Relaxed surfaces of Zr8Os13Si3 (P-3m1)

Miller indices refer to the conventional cell with roughly a = 5.2 Å, c = 16.6 Å. A slab's termination, or an adsorbate's site, needn't be the most stable one. Unless it was free, the lattice is the bulk crystal's, which may come from another functional.

A (0001) slab with Os7Si2Zr4 beyond the crystal's formula (20 Os, 5 Si and 12 Zr atoms, net moment 3.7 μB), relaxed in r2SCAN:
37
Lattice="5.2971 0 0 -2.6486 4.5874 0 0 0 39.3332" pbc="T T F"
Si 0 0 7.599
Zr 2.649 1.529 8.147
Os 0 1.601 9.464
Os -1.262 3.787 9.464
Os 1.262 3.787 9.464
Zr 2.649 1.529 11.131
Os 0 0 11.557
Zr 0 3.058 12.076
Os 1.363 0.787 13.662
Os 3.934 0.787 13.662
Os 2.649 3.014 13.662
Zr 0 3.058 15.139
Si 0 0 15.646
Zr 2.649 1.529 16.232
Os 0 1.554 17.66
Os -1.303 3.81 17.66
Os 1.303 3.81 17.66
Zr 2.649 1.529 19.197
Si 0 0 19.667
Zr 0 3.058 20.136
Os 1.346 0.777 21.673
Os 3.951 0.777 21.673
Os 2.649 3.033 21.673
Zr 0 3.058 23.101
Si 0 0 23.688
Zr 2.649 1.529 24.194
Os 0 1.574 25.671
Os -1.286 3.8 25.671
Os 1.286 3.8 25.671
Zr 2.649 1.529 27.258
Os 0 0 27.776
Zr 0 3.058 28.202
Os 1.386 0.8 29.87
Os 3.911 0.8 29.87
Os 2.649 2.987 29.87
Zr 0 3.058 31.187
Si 0 0 31.734

A (0001) slab with Os14Si2Zr8 beyond the crystal's formula (40 Os, 8 Si and 24 Zr atoms, net moment 4.2 μB), relaxed in r2SCAN:
72
Lattice="5.2971 0 0 0 9.1749 0 0 0 39.3332" pbc="T T F"
Si 0 9.12 7.583
Zr 2.649 1.454 8.17
Zr 0 6.167 8.223
Os 0 1.603 9.389
Os 1.293 3.815 9.446
Os 4.004 3.815 9.446
Os 2.649 6.096 9.48
Os 1.4 8.354 9.483
Os 3.897 8.354 9.483
Zr 2.649 1.576 11.133
Zr 0 6.205 11.173
Os 0 0.146 11.546
Os 2.649 4.648 11.591
Zr 0 3.111 12.025
Zr 2.649 7.692 12.1
Os 2.649 2.997 13.644
Os 0 7.585 13.63
Os 1.355 0.78 13.665
Os 3.942 0.78 13.665
Os 1.294 5.368 13.684
Os 4.003 5.368 13.684
Zr 0 3.054 15.11
Zr 2.649 7.643 15.142
Si 0 0.003 15.641
Si 2.649 4.582 15.646
Zr 2.649 1.534 16.24
Zr 0 6.107 16.249
Os 0 1.556 17.654
Os 1.301 3.811 17.66
Os 3.996 3.811 17.66
Os 2.649 6.141 17.665
Os 1.343 8.399 17.657
Os 3.954 8.399 17.657
Zr 2.649 1.52 19.206
Zr 0 6.118 19.213
Si 0 0 19.667
Si 2.649 4.587 19.667
Zr 0 3.057 20.12
Zr 2.649 7.654 20.127
Os 1.343 0.776 21.676
Os 3.954 0.776 21.676
Os 2.649 3.034 21.668
Os 1.301 5.364 21.673
Os 3.996 5.364 21.673
Os 0 7.619 21.679
Zr 0 3.067 23.084
Zr 2.649 7.641 23.093
Si 2.649 4.593 23.687
Si 0 9.172 23.692
Zr 2.649 1.532 24.191
Zr 0 6.121 24.223
Os 1.294 3.807 25.649
Os 4.003 3.807 25.649
Os 0 1.59 25.704
Os 2.649 6.177 25.689
Os 1.355 8.395 25.668
Os 3.942 8.395 25.668
Zr 2.649 1.483 27.233
Zr 0 6.064 27.308
Os 2.649 4.527 27.742
Os 0 9.029 27.787
Zr 0 2.97 28.16
Zr 2.649 7.599 28.2
Os 1.4 0.821 29.85
Os 3.897 0.821 29.85
Os 2.649 3.079 29.853
Os 1.293 5.36 29.887
Os 4.004 5.36 29.887
Os 0 7.572 29.944
Zr 0 3.008 31.111
Zr 2.649 7.721 31.163
Si 0 0.055 31.751

A (0001) slab with OsSiZr2 beyond the crystal's formula (40 Os, 10 Si and 26 Zr atoms, net moment 4.2 μB), relaxed in r2SCAN:
76
Lattice="5.2971 0 0 0 9.1749 0 0 0 40.5131" pbc="T T F"
Zr 2.649 7.694 7.829
Si 0 9.109 8.076
Si 2.649 4.903 8.17
Zr 2.649 1.674 8.722
Zr 0 6.011 8.686
Os 0 1.637 9.991
Os 1.271 3.849 10.008
Os 4.026 3.849 10.008
Os 1.341 8.413 10.043
Os 3.956 8.413 10.043
Os 2.649 6.233 10.271
Zr 2.649 1.511 11.693
Zr 0 6.144 11.708
Os 0 0.06 12.161
Os 2.649 4.479 12.182
Zr 0 3.067 12.634
Zr 2.649 7.633 12.697
Os 1.359 0.791 14.23
Os 3.938 0.791 14.23
Os 0 7.611 14.244
Os 2.649 3.006 14.277
Os 1.273 5.374 14.265
Os 4.024 5.374 14.265
Zr 0 3.052 15.711
Zr 2.649 7.649 15.726
Si 0 0.003 16.224
Si 2.649 4.581 16.239
Zr 2.649 1.536 16.828
Zr 0 6.111 16.843
Os 0 1.552 18.242
Os 1.342 8.399 18.247
Os 3.955 8.399 18.247
Os 1.299 3.811 18.255
Os 3.998 3.811 18.255
Os 2.649 6.14 18.25
Zr 2.649 1.526 19.797
Zr 0 6.121 19.797
Si 0 0 20.257
Si 2.649 4.587 20.257
Zr 0 3.054 20.716
Zr 2.649 7.649 20.716
Os 1.342 0.776 22.266
Os 3.955 0.776 22.266
Os 2.649 3.035 22.263
Os 1.299 5.364 22.258
Os 3.998 5.364 22.258
Os 0 7.623 22.271
Zr 0 3.064 23.67
Zr 2.649 7.639 23.685
Si 2.649 4.594 24.274
Si 0 9.172 24.289
Zr 2.649 1.525 24.787
Zr 0 6.123 24.802
Os 1.273 3.801 26.248
Os 4.024 3.801 26.248
Os 2.649 6.169 26.236
Os 0 1.564 26.269
Os 1.359 8.384 26.283
Os 3.938 8.384 26.283
Zr 2.649 1.542 27.816
Zr 0 6.108 27.879
Os 2.649 4.696 28.331
Os 0 9.115 28.352
Zr 0 3.031 28.805
Zr 2.649 7.664 28.821
Os 2.649 2.942 30.242
Os 1.341 0.762 30.47
Os 3.956 0.762 30.47
Os 1.271 5.326 30.505
Os 4.026 5.326 30.505
Os 0 7.538 30.522
Zr 0 3.164 31.827
Zr 2.649 7.5 31.791
Si 2.649 4.271 32.343
Si 0 0.066 32.437
Zr 2.649 1.481 32.684

A (0001) slab (26 Os, 6 Si and 16 Zr atoms, net moment 1.9 μB), relaxed in r2SCAN:
48
Lattice="5.2971 0 0 0 9.1749 0 0 0 31.1813" pbc="T T F"
Si 0 0 7.657
Zr 2.649 7.906 8.097
Zr 0 3.16 8.244
Os 0 7.51 9.439
Os 1.404 0.832 9.494
Os 3.894 0.832 9.494
Os 2.649 3.081 9.545
Os 1.38 5.428 9.503
Os 3.917 5.428 9.503
Zr 0 3.027 10.953
Zr 2.649 7.697 10.996
Si 0 9.153 11.399
Si 2.649 4.584 11.559
Zr 2.649 1.538 12.107
Zr 0 6.118 12.066
Os 0 1.554 13.494
Os 1.284 3.81 13.515
Os 4.013 3.81 13.515
Os 2.649 6.163 13.501
Os 1.335 8.393 13.481
Os 3.962 8.393 13.481
Zr 2.649 1.53 15.141
Zr 0 6.114 15.144
Os 2.649 4.598 15.583
Os 0 9.164 15.599
Zr 0 3.058 16.04
Zr 2.649 7.649 16.037
Os 1.365 0.777 17.667
Os 3.932 0.777 17.667
Os 2.649 3.033 17.688
Os 1.313 5.369 17.7
Os 3.984 5.369 17.7
Os 0 7.6 17.68
Zr 0 3.049 19.075
Zr 2.649 7.644 19.115
Si 0 0.003 19.622
Si 2.649 4.61 19.782
Zr 2.649 1.56 20.228
Zr 0 6.066 20.186
Os 0 1.506 21.636
Os 1.245 3.756 21.687
Os 4.052 3.756 21.687
Os 2.649 6.253 21.743
Os 1.268 8.335 21.678
Os 4.029 8.335 21.678
Zr 2.649 1.428 22.937
Zr 0 5.857 23.084
Si 2.649 4.587 23.525

A (0001) slab with Si beyond the crystal's formula (13 Os, 4 Si and 8 Zr atoms), relaxed in r2SCAN:
25
Lattice="5.2971 0 0 -2.6486 4.5874 0 0 0 31.1813" pbc="T T F"
Si 0 0 7.661
Zr 0 3.058 8.099
Os 1.395 0.806 9.491
Os 3.902 0.806 9.491
Os 2.649 2.976 9.491
Zr 0 3.058 10.97
Si 0 0 11.422
Zr 2.649 1.529 12.093
Os 0 1.559 13.495
Os -1.298 3.808 13.495
Os 1.298 3.808 13.495
Zr 2.649 1.529 15.147
Os 0 0 15.591
Zr 0 3.058 16.034
Os 1.35 0.78 17.687
Os 3.947 0.78 17.687
Os 2.649 3.028 17.687
Zr 0 3.058 19.088
Si 0 0 19.76
Zr 2.649 1.529 20.211
Os 0 1.611 21.69
Os -1.253 3.782 21.69
Os 1.253 3.782 21.69
Zr 2.649 1.529 23.082
Si 0 0 23.52
